Relaxed structures from a DFT study of AlH3(N(CH3)3) adsorbed on W(110)

They can include metastable forms and reference structures, such as a clean host or a free molecule. Learned potentials proposed many of the starting structures, and made any amorphous part.

A slab (AlC3H12NW64), relaxed in rev-vdW-DF2 with the first 32 atoms held:
81
Lattice="10.9878 0 0 -3.6626 10.3594 0 0 0 25" pbc="T T F"
W 0 0 6
W 2.747 0 6
W 5.494 0 6
W 8.241 0 6
W -0.916 2.59 6
W 1.831 2.59 6
W 4.578 2.59 6
W 7.325 2.59 6
W -1.831 5.18 6
W 0.916 5.18 6
W 3.663 5.18 6
W 6.41 5.18 6
W -2.747 7.769 6
W 0 7.769 6
W 2.747 7.769 6
W 5.494 7.769 6
W 0.916 1.295 8.243
W 3.663 1.295 8.243
W 6.41 1.295 8.243
W 9.156 1.295 8.243
W 0 3.885 8.243
W 2.747 3.885 8.243
W 5.494 3.885 8.243
W 8.241 3.885 8.243
W -0.916 6.475 8.243
W 1.831 6.475 8.243
W 4.578 6.475 8.243
W 7.325 6.475 8.243
W -1.831 9.064 8.243
W 0.916 9.064 8.243
W 3.663 9.064 8.243
W 6.41 9.064 8.243
W 2.745 0.002 10.484
W 5.489 0.006 10.494
W 8.241 0 10.497
W 1.824 2.594 10.493
W 4.574 2.593 10.489
W 7.318 2.592 10.494
W 10.065 2.571 10.469
W -1.827 5.167 10.492
W 0.905 5.188 10.481
W 3.656 5.185 10.493
W 6.407 5.181 10.484
W -2.735 7.761 10.493
W 0.014 7.77 10.492
W 2.763 7.782 10.47
W 5.501 7.768 10.486
W -3.659 10.353 10.486
W 8.215 3.875 12.641
W 0.916 9.092 12.641
W 0.924 1.267 12.658
W 3.658 1.308 12.667
W 6.406 1.297 12.671
W 9.149 1.286 12.65
W -0.009 3.829 12.704
W 2.759 3.876 12.659
W 5.48 3.885 12.667
W -0.981 6.52 12.731
W 1.881 6.502 12.705
W 4.607 6.476 12.658
W 7.304 6.471 12.666
W -1.835 9.085 12.666
W 3.668 9.074 12.65
W 6.414 9.061 12.659
H -0.085 3.78 14.545
H 1.899 6.591 14.547
Al 0.512 5.464 14.645
H -0.967 6.509 14.593
H 1.717 3.54 16.549
H 2.732 5.01 16.557
N 0.642 5.367 16.642
H -0.695 3.726 16.778
H 1.702 7.2 16.785
H -1.463 5.335 16.891
H -0.075 7.346 16.901
C 1.833 4.542 16.983
C -0.591 4.738 17.189
C 0.793 6.741 17.195
H 1.934 4.466 18.078
H -0.528 4.692 18.288
H 0.86 6.693 18.294

A slab (AlC3H12NW64), relaxed in rev-vdW-DF2 with the first 32 atoms held:
81
Lattice="10.9878 0 0 -3.6626 10.3594 0 0 0 25" pbc="T T F"
W 0 0 6
W 2.747 0 6
W 5.494 0 6
W 8.241 0 6
W -0.916 2.59 6
W 1.831 2.59 6
W 4.578 2.59 6
W 7.325 2.59 6
W -1.831 5.18 6
W 0.916 5.18 6
W 3.663 5.18 6
W 6.41 5.18 6
W -2.747 7.769 6
W 0 7.769 6
W 2.747 7.769 6
W 5.494 7.769 6
W 0.916 1.295 8.243
W 3.663 1.295 8.243
W 6.41 1.295 8.243
W 9.156 1.295 8.243
W 0 3.885 8.243
W 2.747 3.885 8.243
W 5.494 3.885 8.243
W 8.241 3.885 8.243
W -0.916 6.475 8.243
W 1.831 6.475 8.243
W 4.578 6.475 8.243
W 7.325 6.475 8.243
W -1.831 9.064 8.243
W 0.916 9.064 8.243
W 3.663 9.064 8.243
W 6.41 9.064 8.243
W 2.743 0.003 10.489
W 5.486 0.003 10.494
W 10.98 0.005 10.493
W 1.825 2.595 10.493
W 4.575 2.591 10.484
W 7.329 2.577 10.491
W 10.061 2.598 10.481
W -1.817 5.18 10.491
W 0.931 5.193 10.469
W 3.669 5.178 10.486
W 6.421 5.171 10.493
W -0.005 7.776 10.494
W 2.747 7.77 10.497
W 5.497 7.764 10.486
W 8.238 7.772 10.484
W 4.571 10.34 10.469
W 6.383 1.285 12.641
W -0.915 6.502 12.641
W 9.147 1.239 12.705
W 0.928 1.286 12.659
W 3.649 1.295 12.668
W 0.049 3.912 12.705
W 2.776 3.886 12.658
W 5.473 3.882 12.666
W 8.175 3.931 12.731
W 1.837 6.485 12.65
W 4.582 6.472 12.659
W 7.321 6.496 12.666
W 6.418 9.037 12.658
W -1.836 9.078 12.668
W 0.912 9.067 12.671
W 3.655 9.056 12.65
H 9.075 1.191 14.547
H 0.071 3.996 14.547
Al 9.665 2.878 14.645
H 8.187 3.922 14.593
H -0.143 0.955 16.572
H 0.885 2.416 16.572
N 9.786 2.793 16.643
H 8.433 1.165 16.782
H -0.125 4.616 16.778
H 7.68 2.781 16.882
H 9.087 4.78 16.882
C -0.019 1.96 16.997
C 8.545 2.179 17.188
C -1.041 4.169 17.186
H 0.076 1.894 18.094
H 8.603 2.138 18.288
H -0.98 4.13 18.286

A slab (AlC3H12NW64), relaxed in rev-vdW-DF2 with the first 32 atoms held:
81
Lattice="10.9878 0 0 -3.6626 10.3594 0 0 0 25" pbc="T T F"
W 0 0 6
W 2.747 0 6
W 5.494 0 6
W 8.241 0 6
W -0.916 2.59 6
W 1.831 2.59 6
W 4.578 2.59 6
W 7.325 2.59 6
W -1.831 5.18 6
W 0.916 5.18 6
W 3.663 5.18 6
W 6.41 5.18 6
W -2.747 7.769 6
W 0 7.769 6
W 2.747 7.769 6
W 5.494 7.769 6
W 0.916 1.295 8.243
W 3.663 1.295 8.243
W 6.41 1.295 8.243
W 9.156 1.295 8.243
W 0 3.885 8.243
W 2.747 3.885 8.243
W 5.494 3.885 8.243
W 8.241 3.885 8.243
W -0.916 6.475 8.243
W 1.831 6.475 8.243
W 4.578 6.475 8.243
W 7.325 6.475 8.243
W -1.831 9.064 8.243
W 0.916 9.064 8.243
W 3.663 9.064 8.243
W 6.41 9.064 8.243
W 2.743 0.003 10.489
W 5.486 0.003 10.494
W 10.981 0.005 10.493
W 1.825 2.595 10.493
W 4.575 2.591 10.484
W 7.33 2.577 10.492
W 10.061 2.598 10.481
W -1.818 5.18 10.492
W 0.931 5.193 10.469
W 3.67 5.178 10.486
W 6.421 5.171 10.493
W -0.005 7.776 10.494
W 2.747 7.769 10.497
W 5.498 7.763 10.486
W 8.239 7.772 10.484
W 4.571 10.34 10.469
W 6.383 1.285 12.641
W -0.915 6.502 12.641
W 9.147 1.239 12.704
W 0.928 1.286 12.659
W 3.649 1.295 12.668
W 0.05 3.913 12.704
W 2.776 3.886 12.658
W 5.473 3.882 12.666
W 8.176 3.931 12.732
W 1.837 6.485 12.65
W 4.583 6.471 12.659
W 7.321 6.495 12.666
W 6.418 9.037 12.658
W -1.836 9.078 12.668
W 0.912 9.067 12.671
W 3.655 9.056 12.65
H 9.071 1.19 14.545
H 0.069 4 14.546
Al 9.67 2.874 14.644
H 8.193 3.92 14.595
H -0.148 0.924 16.547
H 0.899 2.372 16.548
N 9.805 2.774 16.641
H 8.433 1.162 16.777
H -0.082 4.582 16.785
H 7.7 2.787 16.899
H 9.133 4.768 16.901
C -0.008 1.924 16.979
C 8.561 2.17 17.191
C -1.001 4.143 17.195
H 0.097 1.849 18.074
H 8.628 2.118 18.29
H -0.935 4.093 18.294

A slab (AlC3H12NW64), relaxed in rev-vdW-DF2 with the first 32 atoms held:
81
Lattice="10.9878 0 0 -3.6626 10.3594 0 0 0 25" pbc="T T F"
W 0 0 6
W 2.747 0 6
W 5.494 0 6
W 8.241 0 6
W -0.916 2.59 6
W 1.831 2.59 6
W 4.578 2.59 6
W 7.325 2.59 6
W -1.831 5.18 6
W 0.916 5.18 6
W 3.663 5.18 6
W 6.41 5.18 6
W -2.747 7.769 6
W 0 7.769 6
W 2.747 7.769 6
W 5.494 7.769 6
W 0.916 1.295 8.243
W 3.663 1.295 8.243
W 6.41 1.295 8.243
W 9.156 1.295 8.243
W 0 3.885 8.243
W 2.747 3.885 8.243
W 5.494 3.885 8.243
W 8.241 3.885 8.243
W -0.916 6.475 8.243
W 1.831 6.475 8.243
W 4.578 6.475 8.243
W 7.325 6.475 8.243
W -1.831 9.064 8.243
W 0.916 9.064 8.243
W 3.663 9.064 8.243
W 6.41 9.064 8.243
W 2.743 0.013 10.492
W -0.908 2.585 10.493
W 1.838 2.609 10.47
W 4.585 2.587 10.494
W 7.329 2.587 10.489
W -1.829 5.177 10.484
W 0.912 5.186 10.486
W 3.663 5.18 10.497
W 6.414 5.173 10.494
W -0.012 7.778 10.493
W 2.74 7.771 10.486
W 5.478 7.757 10.469
W 8.227 7.769 10.491
W -3.651 10.351 10.481
W 1.834 10.358 10.484
W 4.585 10.354 10.493
W 3.689 1.304 12.641
W 7.325 6.447 12.641
W 6.423 1.294 12.668
W 9.144 1.303 12.659
W 0.925 1.351 12.705
W -0.009 3.912 12.658
W 2.754 3.893 12.65
W 5.497 3.882 12.671
W 8.246 3.872 12.668
W -0.911 6.454 12.666
W 1.827 6.478 12.659
W 4.573 6.464 12.65
W -1.766 9.019 12.731
W 6.36 9.036 12.704
W 0.937 9.067 12.666
W 3.634 9.063 12.658
H 0.997 1.397 14.548
H 6.339 8.948 14.545
H -1.778 9.031 14.593
Al -3.259 10.072 14.645
H 9.155 0.071 16.562
H 10.119 1.574 16.575
N -3.395 10.142 16.643
H 1.546 1.467 16.809
H 6.594 8.274 16.754
H -2.614 8.185 16.876
H -1.292 10.244 16.891
C 10.037 0.563 16.995
C 1.478 0.444 17.201
C 7.485 8.757 17.175
H 9.933 0.619 18.091
H 1.415 0.467 18.301
H 7.412 8.786 18.275
